Relaxed structures from a DFT study of these cases:
- solid Al(C2H6Te)Br3 (C2H6Te has SMILES C[Te]C); molecular crystal, 4 formula units per primitive cell
- gaseous Al(C2H6Te)Br3 (C2H6Te has SMILES C[Te]C); 4 formula units per primitive cell

They can include metastable forms, forms that only their symmetry keeps from distorting, and reference structures, such as a clean host or a free molecule. Many lattices were held, and may come from another functional.

The crystal (Al(C2H6Te)Br3), relaxed in rev-vdW-DF2 with the lattice free:
{"group": "Pbcm", "cell": {"a": 6.565, "b": 13.397, "c": 10.612}, "sites": [["Al", "4d", 0.04, 0.0543, 0.75], ["Br", "4d", 0.3106, 0.5728, 0.75], ["Br", "8e", 0.1817, 0.1194, 0.568], ["C", "8e", 0.3461, 0.6454, 0.1049], ["H", "8e", 0.2687, 0.6415, 0.0135], ["H", "8e", 0.4304, 0.7157, 0.1162], ["H", "8e", 0.4448, 0.5803, 0.119], ["Te", "4d", 0.1162, 0.6451, 0.25]]}

A free molecule (1 Al, 3 Br, 2 C, 6 H and 1 Te atoms), relaxed in rev-vdW-DF2:
13
pbc="F F F"
H -1.766 -0.443 2.037
H -1.431 -1.934 1.079
H -1.859 -0.408 0.222
H 0.022 2.196 1.625
H 1.376 2.208 0.433
H -0.304 1.887 -0.136
Br 0.884 -3.233 -1.612
Br 3.06 -0.021 -2.113
Br -0.772 0.11 -2.644
Te 0.731 -0.342 0.984
C -1.364 -0.84 1.099
C 0.405 1.77 0.692
Al 1.017 -0.949 -1.667
